Relaxed structures: amorphous SiO2/HfO2 with an oxide layer of 75% Ti and 25% Cs

Each slab has the added oxide between SiO2 below and HfO2 above. Learned potentials melted, quenched and relaxed it. DFT then relaxed only its middle, for up to 12 steps.

A slab (Cs2Hf24O109Si24Ti6), relaxed in r2SCAN:
165
Lattice="10.5 0 0 0 10.5 0 0 0 30" pbc="T T F"
O 10.183 8.895 5.475
O 0.717 1.18 5.699
O 9.416 6.224 5.747
O 10.373 3.712 5.824
O 7.665 4.291 6.096
O 4.187 0.811 6.193
O 5.076 3.48 6.238
Si 9.2 7.764 6.241
Si 0.645 10.102 6.17
O 7.568 8.087 6.295
O 2.205 9.547 6.326
O 2.51 2.918 6.375
Si 9.216 4.729 6.4
Si 0.905 2.618 6.501
O 4.89 8.663 6.648
Si 3.995 2.358 6.767
Si 6.223 4.49 6.844
O 5.842 6.102 6.806
Si 3.746 9.859 6.867
Si 6.169 7.696 7.104
O 10.27 10.38 7.504
O 9.73 7.758 7.776
O 9.373 4.705 8.03
O 0.59 2.769 8.121
O 4.166 2.169 8.387
O 6.368 3.982 8.372
Si 9.988 9.17 8.518
O 3.679 10.112 8.487
O 6.127 0.39 8.669
O 6.428 7.874 8.727
Si 10.389 3.931 9.043
Si 4.596 0.791 9.15
O 0.977 9.071 9.138
O 8.571 9.499 9.195
O 1.133 4.894 9.314
O 3.794 4.725 9.389
O 2.653 7.081 9.474
Si 5.375 4.387 9.711
Si 7.477 8.43 9.814
Si 2.49 5.519 9.914
O 9.824 2.997 10.21
Si 1.599 8.058 10.232
Si 6.577 0.49 10.307
O 5.898 5.775 10.393
O 8.093 7.134 10.545
O 4.942 0.772 10.732
O 0.295 7.194 10.673
O 7.616 1.609 10.834
O 5.315 3.29 10.916
O 7.812 4.312 10.941
O 6.829 9.486 10.895
Si 8.576 2.918 11.236
Si 7.324 5.839 11.169
O 2.069 5.56 11.506
O 2.276 8.67 11.61
Si 0.567 6.196 11.95
Cs 1.745 1.364 12.182
O 9.945 5.118 12.167
O 9.199 2.688 12.696
O 7.206 6.203 12.738
Ti 5.127 3.1 12.765
O 3.77 4.186 13.144
O 0.68 7.303 13.158
Si 2.108 8.089 13.19
O 6.529 3.841 13.553
O 3.119 6.864 13.601
O 5.056 1.502 13.771
Ti 10.044 4.01 13.813
O 1.32 4.695 13.906
Si 2.842 5.272 14.015
Si 7.198 5.239 14.059
O 2.147 9.401 14.137
Cs 7.016 9.041 14.296
O 8.7 4.956 14.584
O 10.308 2.68 15.105
O 6.308 5.998 15.138
Si 5.096 1.368 15.424
O 3.366 5.141 15.519
O 10.41 8.981 15.789
O 6.546 1.913 15.948
O 3.858 2.31 15.904
Ti 1.448 9.804 15.89
O 4.891 10.403 16.058
O 0.587 6.491 16.705
Ti 3.421 3.807 16.781
O 1.558 3.894 16.946
Hf 0.032 2.474 16.999
Ti 6.176 6.216 16.968
O 1.054 0.761 17.141
O 5.209 7.674 17.088
O 2.446 9.053 17.119
O 8.035 6.457 17.248
Hf 9.513 7.907 17.262
O 7.978 9.179 17.266
Si 7.302 2.231 17.358
O 4.96 4.751 17.413
O 8.774 1.506 17.526
O 7.443 3.814 17.532
Hf 4.559 9.456 17.874
Ti 0.96 5.426 17.989
O 10.078 4.063 18.32
O 3.457 0.607 18.645
O 6.527 1.381 18.562
O 3.289 3.35 18.705
O 10.125 9.252 18.773
O 2.659 5.919 18.925
O 9.988 6.553 18.912
Hf 8.361 5.011 18.972
Hf 7.968 10.17 18.992
O 6.341 6 19.068
Hf 1.676 10.033 19.064
O 6.084 9.154 19.258
Hf 4.489 4.934 19.362
O 3.352 8.723 19.372
Hf 3.348 1.919 20.203
O 7.775 3.655 20.222
O 8.223 8.69 20.403
O 1.575 0.965 20.46
Hf 2.684 7.275 20.533
Hf 6.574 7.491 20.47
Hf 6.582 2.174 20.56
O 4.888 3.472 20.601
Hf 10.006 7.71 20.566
O 1.237 8.744 20.645
O 8.005 0.782 20.799
O 8.223 6.259 20.853
O 4.618 6.452 20.868
O 4.84 0.892 20.971
O 1.044 6.21 20.999
O 2.949 2.117 22.583
O 6.448 2.115 22.584
O 9.955 2.12 22.585
O 2.947 7.367 22.582
O 6.452 7.364 22.58
O 9.959 7.369 22.583
O 2.946 4.84 22.78
O 6.448 4.837 22.777
O 9.949 4.84 22.777
O 2.95 10.09 22.783
O 6.449 10.087 22.777
O 9.951 10.09 22.782
Hf 1.2 0.705 23.07
Hf 4.699 0.703 23.068
Hf 8.198 0.702 23.069
Hf 1.198 5.957 23.066
Hf 4.696 5.952 23.062
Hf 8.197 5.952 23.064
Hf 2.945 3.367 24.169
Hf 6.446 3.366 24.168
Hf 9.949 3.369 24.169
Hf 2.949 8.616 24.169
Hf 6.449 8.613 24.166
Hf 9.952 8.618 24.171
O 1.199 2.075 24.542
O 4.697 2.07 24.542
O 8.195 2.071 24.54
O 1.199 7.323 24.542
O 4.7 7.318 24.535
O 8.2 7.32 24.535
O 1.195 4.517 24.595
O 4.697 4.512 24.59
O 8.197 4.513 24.591
O 1.201 9.766 24.599
O 4.701 9.76 24.594
O 8.197 9.762 24.594

A slab (Cs2Hf24O109Si24Ti6), relaxed in r2SCAN:
165
Lattice="10.5 0 0 0 10.5 0 0 0 29" pbc="T T F"
O 1.71 0.561 5.136
O 2.025 3.406 5.263
O 2.77 6.049 5.526
O 9.518 6.581 5.516
O 8.828 3.955 5.574
O 4.935 7.755 5.639
O 2.35 8.626 5.643
O 10.242 9.147 5.609
Si 1.447 2 5.857
O 10.325 1.927 5.979
Si 1.227 9.735 5.979
O 7.623 1.511 6.084
Si 3.375 7.465 6.094
Si 2.111 4.739 6.239
O 7.717 8.217 6.19
Si 9.323 7.994 6.298
Si 8.882 2.516 6.351
Si 9.522 5.212 6.358
Si 6.15 8.318 6.61
O 0.576 4.932 6.738
O 5.924 9.937 6.702
Si 6.875 0.625 7.25
O 2.175 1.933 7.314
O 3.033 4.495 7.535
O 1.116 10.161 7.569
O 8.635 5.38 7.726
O 3.365 7.484 7.719
O 9.944 7.774 7.804
O 8.842 2.826 7.949
O 5.944 7.46 7.99
O 8.086 10.448 8.096
O 5.98 1.523 8.243
Si 1.67 0.915 8.466
Si 8.258 4.146 8.701
Si 4.543 7.228 8.809
O 6.67 3.954 8.924
Si 8.83 9.199 8.917
Si 3.338 4.401 9.149
O 0.46 1.62 9.251
Si 5.837 2.64 9.376
O 4.28 5.75 9.384
O 2.705 0.228 9.508
O 4.321 3.104 9.489
O 7.713 8.469 9.841
O 9.854 9.887 9.968
O 2.139 4.287 10.131
O 8.811 4.718 10.124
Cs 0.73 6.589 10.139
O 4.984 8.07 10.138
Si 10.313 0.879 10.53
O 6.459 1.989 10.74
Si 6.478 8.002 10.844
O 9.109 1.788 11.081
Si 2.465 10.325 11.064
O 6.946 6.465 11.27
O 2.229 8.755 11.44
O 1.096 0.627 11.525
Si 8.075 5.264 11.486
O 3.865 0.204 11.793
Si 7.7 2.255 11.774
O 6.176 9.086 12.048
O 7.534 3.851 12.102
O 9.254 5.892 12.415
Cs 3.563 3.21 12.619
Si 4.886 9.832 12.769
O 7.617 1.357 13.088
Si 2.366 8.342 13.051
O 2.141 6.747 13.232
O 3.935 8.681 13.434
O 5.327 0.489 13.803
O 1.317 9.288 13.816
Si 9.031 6.305 14.003
O 8.525 7.817 14.114
Si 6.726 1.093 14.435
O 7.893 5.261 14.476
O 10.452 1.577 14.675
O 1.49 3.958 14.728
Ti 1.628 5.738 14.735
O 10.372 6.211 14.925
Ti 0.702 10.465 15.132
O 6.607 2.544 15.153
O 7.234 10.455 15.423
O 5.933 7.964 15.571
Ti 7.386 4.114 15.797
Hf 7.851 8.551 15.82
Ti 0.342 2.89 15.897
O 2.075 0.748 15.998
O 2.898 6.08 15.972
O 9.357 3.887 16.134
O 9.785 9.714 16.063
Ti 4.268 7.685 16.223
O 2.875 8.768 16.179
O 5.99 5.113 16.285
O 8.394 6.949 17.312
O 0.179 1.754 17.464
O 1.022 4.138 17.488
O 4.772 9.166 17.617
Hf 2.91 10.305 17.615
O 4.491 1.218 17.761
O 4.256 4.103 17.849
O 7.669 4.339 17.835
O 4.415 6.626 17.835
O 7.805 9.354 17.766
O 7.816 1.398 17.871
Hf 9.697 5.364 17.898
O 0.862 6.66 17.899
Hf 9.581 0.032 18.047
Hf 2.601 5.35 18.09
O 0.971 9.746 18.07
Hf 6.201 0.104 18.213
Ti 5.858 5.081 18.153
Hf 0.841 2.642 19.22
Hf 7.964 7.828 19.236
Hf 4.225 2.607 19.265
Hf 7.872 2.772 19.311
O 9.654 3.834 19.312
Hf 1.001 8.098 19.301
Hf 4.553 7.961 19.371
O 2.865 9.033 19.359
O 2.521 1.277 19.499
O 6.021 3.739 19.511
O 2.503 3.83 19.537
O 9.615 9.001 19.489
O 6.239 6.45 19.578
O 9.453 6.405 19.695
O 6.235 9.08 19.664
O 6.088 1.283 19.803
O 9.649 1.28 19.761
O 2.674 6.54 19.752
O 0.861 2.384 21.383
O 4.367 2.38 21.389
O 7.867 2.387 21.395
O 0.866 7.63 21.38
O 4.376 7.628 21.384
O 7.882 7.635 21.388
O 0.871 5.101 21.581
O 4.372 5.101 21.585
O 7.871 5.107 21.591
O 0.869 10.356 21.573
O 4.374 10.353 21.576
O 7.872 10.357 21.584
Hf 2.62 0.968 21.862
Hf 6.122 0.971 21.875
Hf 9.62 0.975 21.869
Hf 2.621 6.214 21.866
Hf 6.122 6.219 21.874
Hf 9.624 6.223 21.87
Hf 0.868 3.631 22.973
Hf 4.368 3.63 22.977
Hf 7.869 3.637 22.981
Hf 0.872 8.883 22.963
Hf 4.374 8.882 22.967
Hf 7.877 8.884 22.973
O 2.613 2.334 23.338
O 9.62 2.341 23.346
O 2.622 7.586 23.333
O 6.127 7.587 23.343
O 9.632 7.591 23.345
O 6.115 2.337 23.351
O 2.619 4.777 23.401
O 6.116 4.78 23.405
O 9.621 4.785 23.402
O 2.623 10.028 23.388
O 6.122 10.028 23.397
O 9.625 10.034 23.395

A slab (Cs2Hf24O109Si24Ti6), relaxed in r2SCAN:
165
Lattice="10.5 0 0 0 10.5 0 0 0 29" pbc="T T F"
O 8.546 9.016 5.058
O 9.991 1.163 5.255
O 8.214 6.169 5.288
O 1.482 3.083 5.684
O 9.409 3.753 5.701
Si 7.879 7.685 5.822
Si 9.007 10.452 5.81
O 6.736 4.058 5.884
O 7.59 0.715 6.027
Si 10.462 2.546 6.044
O 2.165 5.665 5.967
O 6.249 7.796 5.977
Si 8.198 4.75 6.131
O 4.088 3.887 6.304
O 3.49 7.952 6.27
Si 2.477 4.132 6.452
O 5.176 10.099 6.493
Si 4.969 8.501 6.715
Si 5.566 3.624 6.932
Si 2.273 7.023 6.865
O 0.841 7.789 6.914
Si 6.334 0.602 7.045
O 9.816 9.944 7.135
O 5.664 2.043 7.245
O 8.616 7.689 7.259
O 10.492 2.224 7.627
Si 10.016 8.405 7.636
O 8.33 4.993 7.748
O 2.137 4.033 8.036
O 5.89 4.426 8.331
O 4.992 8.235 8.304
O 6.987 0.029 8.41
O 2.608 6.528 8.39
Si 0.977 3.043 8.734
Si 7.31 4.896 9.012
O 10.243 8.035 9.178
O 3.416 10.235 9.179
O 1.871 1.92 9.443
Si 1.981 5.433 9.527
O 0.58 4.367 9.615
Si 4.564 9.13 9.596
Si 2.187 0.438 10.026
O 7.733 3.672 10.003
O 0.74 10.217 9.961
Si 7.313 10.312 9.987
O 3.288 4.639 10.065
O 6.925 6.098 10.109
Si 10.232 9.046 10.432
O 5.902 9.636 10.406
O 8.64 9.476 10.479
O 5.355 2.519 10.629
O 7.597 1.192 10.74
O 1.555 6.407 10.746
O 3.874 8.224 10.719
Si 6.936 2.645 11.002
Ti 4.082 3.659 11.296
O 2.704 0.551 11.528
Si 6.344 6.027 11.659
O 0.311 8.375 11.794
O 5.22 4.92 11.948
Si 1.377 7.144 12.139
Si 4.226 8.188 12.3
O 2.834 3.006 12.389
O 5.687 7.383 12.36
O 7.148 2.96 12.566
Si 2.174 1.532 12.758
O 7.5 5.737 12.769
O 2.815 7.562 12.821
O 0.64 1.474 13.027
O 4.585 9.525 13.118
O 0.715 6.191 13.262
Cs 8.501 0.435 13.721
O 3.099 1.047 14.029
Ti 7.039 4.031 14.116
Ti 7.522 7.066 14.253
O 9.274 7.431 14.402
Si 4.029 10.301 14.445
Si 0.055 6.466 14.707
O 5.461 3.896 14.942
O 8.205 3.235 15.193
O 6.821 8.426 15.186
O 7.432 5.664 15.313
O 3.135 9.239 15.26
O 5.163 0.36 15.433
O 10.279 5.111 15.57
O 1.036 7.237 15.753
Cs 0.761 1.777 15.906
O 2.797 4.767 16.272
Ti 2.172 8.551 16.626
Hf 4.583 4.191 16.753
Hf 8.484 4.502 16.821
Ti 7.074 8.629 17.066
Hf 1.224 5.551 17.215
O 0.962 9.628 17.35
Hf 5.004 0.773 17.393
O 6.606 1.807 17.525
O 3.857 2.51 17.596
O 6.675 4.441 17.624
O 2.772 7.182 17.602
O 7.059 7 17.714
O 8.514 9.479 17.652
O 9.538 5.861 17.905
O 0.999 3.625 18.082
O 5.817 9.495 18.082
O 3.316 9.935 18.199
O 8.912 3.073 18.293
O 4.506 5.543 18.281
O 1.209 6.259 19.132
Hf 6.328 5.928 19.214
Hf 7.059 2.668 19.251
Hf 1.402 9.95 19.293
O 10.368 0.767 19.422
Ti 10.443 2.997 19.393
O 5.027 1.018 19.587
Hf 3.204 6.411 19.573
Hf 8.834 9.79 19.62
Hf 3.715 2.704 19.732
O 5.42 3.707 19.727
O 10.474 8.533 19.742
Hf 9.804 6.45 19.821
O 5.078 7.509 19.81
Hf 4.509 9.457 19.79
O 7.695 4.757 20.13
O 7.737 0.968 20.168
O 2.425 1.086 20.179
O 2.789 4.476 20.195
O 7.988 7.897 20.151
O 2.666 8.378 20.181
O 10.327 4.474 20.285
O 3.831 2.787 21.815
O 9.081 2.788 21.822
O 3.833 6.285 21.814
O 9.084 6.284 21.821
O 3.832 9.783 21.813
O 9.084 9.785 21.822
O 1.303 2.789 22.01
O 6.555 2.791 22.013
O 1.305 6.289 22.012
O 6.557 6.291 22.015
O 1.304 9.79 22.013
O 6.556 9.792 22.013
Hf 2.418 1.041 22.298
Hf 7.67 1.041 22.305
Hf 2.419 4.539 22.298
Hf 7.671 4.54 22.307
Hf 2.42 8.039 22.299
Hf 7.672 8.041 22.306
Hf 5.084 2.789 23.399
Hf 10.336 2.789 23.404
Hf 5.084 6.289 23.4
Hf 10.336 6.289 23.404
Hf 5.083 9.789 23.398
Hf 10.336 9.789 23.405
O 0.982 1.04 23.826
O 3.789 1.038 23.769
O 6.23 1.04 23.826
O 9.04 1.041 23.778
O 0.983 4.538 23.825
O 3.791 4.541 23.77
O 6.23 4.539 23.827
O 9.041 4.541 23.78
O 0.982 8.04 23.825
O 3.79 8.037 23.771
O 6.23 8.042 23.826
O 9.042 8.037 23.779

A slab (Cs2Hf24O109Si24Ti6), relaxed in r2SCAN:
165
Lattice="10.5 0 0 0 10.5 0 0 0 29" pbc="T T F"
O 1.194 2.421 5.011
O 9.444 0.815 5.37
O 3.773 2.955 5.436
O 1.853 4.984 5.394
O 1.628 7.661 5.489
O 5.391 8.342 5.645
Si 2.246 3.444 5.729
O 3.962 6.274 5.715
O 7.312 9.922 5.67
O 5.031 0.62 5.785
Si 0.433 1.247 5.833
O 1.341 10.381 5.79
O 9.752 8.802 5.959
Si 2.404 6.354 6.084
O 6.418 5.698 6.216
Si 0.856 8.887 6.227
Si 8.786 10.09 6.222
Si 4.861 2.137 6.343
Si 5.823 9.786 6.258
O 6.269 3.005 6.355
Si 5.295 6.881 6.359
Si 6.443 4.4 7.208
O 0.125 1.775 7.336
O 2.088 3.343 7.328
O 2.34 6.485 7.713
O 1.108 8.76 7.825
O 8.699 10.322 7.838
O 4.353 1.982 7.894
O 5.719 9.681 7.887
O 5.27 7.155 7.96
O 5.158 4.375 8.204
O 7.704 4.504 8.239
Si 0.986 2.712 8.316
Si 1.553 7.498 8.726
Si 5.941 8.342 8.816
Si 4.545 3.117 9.018
O 0.121 3.906 8.963
O 7.532 8.366 9.131
Si 8.243 9.839 9.305
O 0.352 6.615 9.351
O 1.543 1.758 9.48
O 3.232 3.785 9.673
Si 7.774 4.431 9.9
O 2.496 8.078 9.872
O 7.242 0.411 10.006
Si 0.138 5.153 9.995
O 5.378 2.387 10.204
O 5.178 8.468 10.22
O 9.521 9.625 10.256
O 7.878 2.9 10.441
O 6.416 5.116 10.505
O 9.101 5.162 10.529
Si 6.763 1.748 10.798
O 2.738 0.04 10.98
Si 1.775 1.339 11.017
O 1.355 4.925 11.11
Si 2.776 4.068 11.185
Si 2.416 8.966 11.22
O 0.346 0.889 11.645
Si 10.221 9.88 11.683
O 2.376 2.62 11.835
Si 5.077 8.372 11.836
O 0.918 8.791 11.807
O 4.035 4.808 11.909
Si 5.618 5.331 11.911
O 3.488 8.343 12.231
O 5.6 6.911 12.275
O 6.651 1.527 12.391
O 5.782 9.605 12.528
O 9.242 9.741 12.917
O 6.514 4.766 13.109
Cs 9.271 2.572 13.619
O 7.93 7.571 13.726
Ti 5.99 0.433 13.831
O 1.85 0.068 14.093
Cs 0.974 6.704 14.102
Si 8.53 8.989 14.185
O 4.431 1.647 14.385
Hf 6.988 6.052 14.578
O 7.392 10.04 14.634
O 4.665 9.747 14.877
O 8.749 5.269 15.099
Ti 3.055 0.391 15.176
O 6.726 1.794 15.316
O 5.317 6.99 15.355
O 9.615 8.746 15.369
Ti 5.229 2.72 15.727
O 5.939 4.443 15.679
O 3.489 3.835 15.957
Ti 4.46 8.571 16.221
O 0.608 4.368 16.359
O 3.032 7.126 16.404
Hf 4.333 5.553 16.477
O 2.537 1.57 16.554
O 8.765 2.953 16.573
Ti 9.356 4.625 16.652
O 7.736 7.249 16.798
O 2.943 9.573 16.821
Hf 7.585 1.546 17.323
Hf 9.331 8.602 17.345
Hf 2.055 3.421 17.367
O 8.391 10.279 17.494
O 5.548 2.124 17.575
O 0.133 6.642 17.62
O 5.525 8.915 17.624
O 0.54 2.053 17.884
O 5.592 5.811 17.999
O 0.697 9.26 17.963
Hf 1.878 7.615 18.091
O 3.021 5.211 18.227
Hf 1.894 0.482 18.263
O 8.46 5.142 18.377
Ti 7.301 6.638 18.393
O 2.916 2.526 18.99
O 8.182 2.123 19.096
O 8.662 7.593 19.221
O 3.567 0.112 19.298
O 3.524 7.669 19.305
Hf 4.75 2.067 19.529
Hf 4.964 9.205 19.535
Hf 10.047 2.218 19.598
Hf 4.446 5.787 19.639
Hf 10.021 6 19.563
O 0.327 4.094 19.857
O 5.97 0.436 20.023
O 0.757 0.643 20.012
O 5.407 3.959 20.002
O 1.001 7.215 19.985
O 5.997 7.309 19.988
O 4.721 2.21 21.686
O 9.971 2.212 21.684
O 4.72 5.713 21.685
O 9.97 5.713 21.683
O 4.72 9.211 21.683
O 9.97 9.214 21.683
O 1.999 2.204 21.88
O 7.249 2.206 21.881
O 1.999 5.703 21.88
O 7.249 5.704 21.882
O 1.998 9.204 21.88
O 7.248 9.204 21.879
Hf 0.885 0.455 22.169
Hf 6.135 0.454 22.168
Hf 0.886 3.954 22.168
Hf 6.136 3.956 22.169
Hf 0.886 7.455 22.166
Hf 6.136 7.455 22.168
Hf 3.471 2.204 23.27
Hf 8.722 2.205 23.27
Hf 3.471 5.704 23.269
Hf 8.722 5.705 23.268
Hf 3.472 9.203 23.268
Hf 8.722 9.204 23.269
O 4.767 0.456 23.64
O 10.017 0.459 23.642
O 4.766 3.959 23.641
O 10.017 3.96 23.639
O 4.767 7.459 23.641
O 10.017 7.46 23.639
O 2.326 0.453 23.694
O 7.577 0.454 23.693
O 2.326 3.953 23.695
O 7.576 3.954 23.697
O 2.326 7.453 23.692
O 7.577 7.454 23.694

A slab (Cs2Hf24O109Si24Ti6), relaxed in r2SCAN:
165
Lattice="10.5 0 0 0 10.5 0 0 0 29" pbc="T T F"
O 4.05 3.231 5.14
O 6.595 4.036 5.213
O 1.349 4.02 5.393
O 7.47 6.649 5.403
O 6.12 1.372 5.55
O 3.249 5.728 5.623
O 5.039 7.69 5.558
Si 5.555 2.891 5.725
O 9.084 4.483 5.811
O 6.96 9.418 5.76
Si 2.902 4.169 5.873
Si 7.578 5.099 5.977
Si 6.583 7.89 6.04
O 8.576 0.774 6.231
Si 0.034 3.964 6.377
Si 3.808 7.034 6.387
Si 7.029 0.372 6.486
O 2.605 8.134 6.497
O 0.534 10.145 6.729
O 0.008 2.388 6.765
Si 9.966 0.881 7.042
O 5.448 2.96 7.331
Si 1.488 8.949 7.383
O 2.979 3.756 7.464
O 6.995 5.216 7.512
O 0.316 5.029 7.569
O 6.71 7.757 7.664
O 4.504 6.445 7.761
O 0.514 7.755 7.939
O 6.599 0.377 8.11
Si 6.077 6.374 8.231
Si 4.164 3.02 8.288
O 2.411 9.719 8.468
O 9.461 0.794 8.571
Si 0.559 6.25 8.579
O 3.743 1.508 8.697
O 1.312 1.64 9.15
Si 2.569 0.614 9.316
O 1.979 5.925 9.37
Si 6.296 0.065 9.664
Si 10.312 1.555 9.727
O 4.569 3.717 9.673
O 9.938 6.271 9.783
O 6.004 6.555 9.833
O 5.384 9.231 9.767
O 9.628 2.946 10.166
O 7.05 3.397 10.288
O 5.575 1.298 10.442
Si 5.183 7.809 10.523
O 3.588 7.552 10.557
O 7.626 10.336 10.594
Si 5.561 2.907 10.688
Si 2.597 6.3 10.849
O 10.316 8.646 10.759
O 2.798 0.294 10.889
O 10.483 0.727 11.082
Si 8.379 3.224 11.181
Si 10.245 7.07 11.166
O 1.249 6.688 11.695
Si 10.433 9.824 11.833
O 3.419 5.336 11.878
O 8.576 4.556 12.016
O 5.787 7.86 12.013
Si 7.846 0.328 12.13
O 8.166 1.923 12.18
O 5.101 3.238 12.175
O 9.261 6.981 12.432
Si 2.659 0.027 12.483
O 1.268 9.673 12.74
O 9.102 9.973 12.751
O 3.904 9.638 12.998
O 6.626 10.449 13.117
Ti 4.49 4.625 13.242
O 2.453 1.387 13.346
Ti 8.072 5.819 13.28
Ti 5.579 9.018 13.416
O 6.499 4.615 13.795
O 6.974 7.319 14.2
O 3.457 3.628 14.311
O 4.486 6.19 14.505
Si 2.982 2.117 14.726
O 8.877 4.999 14.654
Cs 1.454 6.886 14.665
Cs 9.856 0.942 15.213
O 4.252 1.213 15.216
Ti 7.39 4.096 15.339
O 5.26 8.876 15.283
Ti 5.732 6.987 15.5
O 1.91 2.185 15.912
O 7.311 2.427 15.961
O 6.734 5.556 16.233
O 2.638 9.31 16.151
Ti 4.173 10.245 16.256
O 5.635 10.442 17.545
O 5.813 7.443 17.637
O 0.672 0.341 17.797
O 3.239 0.52 17.84
O 0.659 3.978 17.808
O 8.411 3.972 17.835
O 0.649 7.346 17.776
O 8.259 0.34 17.909
O 3.149 3.943 17.93
O 3.124 7.244 17.901
O 8.31 7.427 17.946
Hf 1.849 2.211 18.02
O 5.934 3.886 17.976
Hf 7.195 2.247 18.051
Hf 1.823 9.075 18.078
Hf 1.847 5.616 18.323
Hf 7.072 5.652 18.272
Hf 7.095 9.099 18.277
Hf 9.78 0.388 19.347
Hf 4.508 0.351 19.411
O 5.69 1.959 19.442
Hf 4.504 3.819 19.391
Hf 9.784 3.898 19.365
Hf 4.473 7.375 19.372
Hf 9.768 7.397 19.377
O 0.398 2.144 19.517
O 5.614 5.702 19.644
O 0.366 9.122 19.592
O 0.409 5.661 19.715
O 3.102 9.138 19.741
O 5.681 9.082 19.704
O 3.138 2.12 19.811
O 8.393 2.193 19.77
O 8.395 5.626 19.849
O 3.126 5.615 19.895
O 8.373 9.148 19.865
O 4.277 0.386 21.514
O 9.526 0.387 21.508
O 4.275 3.883 21.515
O 9.524 3.884 21.51
O 4.272 7.381 21.509
O 9.522 7.382 21.503
O 1.748 0.386 21.708
O 6.995 0.382 21.705
O 1.745 3.884 21.709
O 6.994 3.881 21.708
O 1.741 7.384 21.698
O 6.992 7.383 21.697
Hf 2.861 2.135 21.999
Hf 8.11 2.133 21.992
Hf 2.858 5.635 21.993
Hf 8.108 5.633 21.987
Hf 2.858 9.133 21.99
Hf 8.108 9.132 21.985
Hf 0.272 0.382 23.096
Hf 5.523 0.38 23.099
Hf 0.27 3.883 23.098
Hf 5.522 3.882 23.1
Hf 0.27 7.383 23.09
Hf 5.522 7.381 23.093
O 1.415 2.134 23.523
O 4.224 2.136 23.479
O 6.667 2.13 23.519
O 9.473 2.135 23.47
O 1.414 5.636 23.517
O 4.223 5.636 23.47
O 6.666 5.634 23.514
O 9.471 5.638 23.466
O 1.416 9.13 23.515
O 4.225 9.131 23.465
O 6.668 9.129 23.515
O 9.474 9.134 23.46
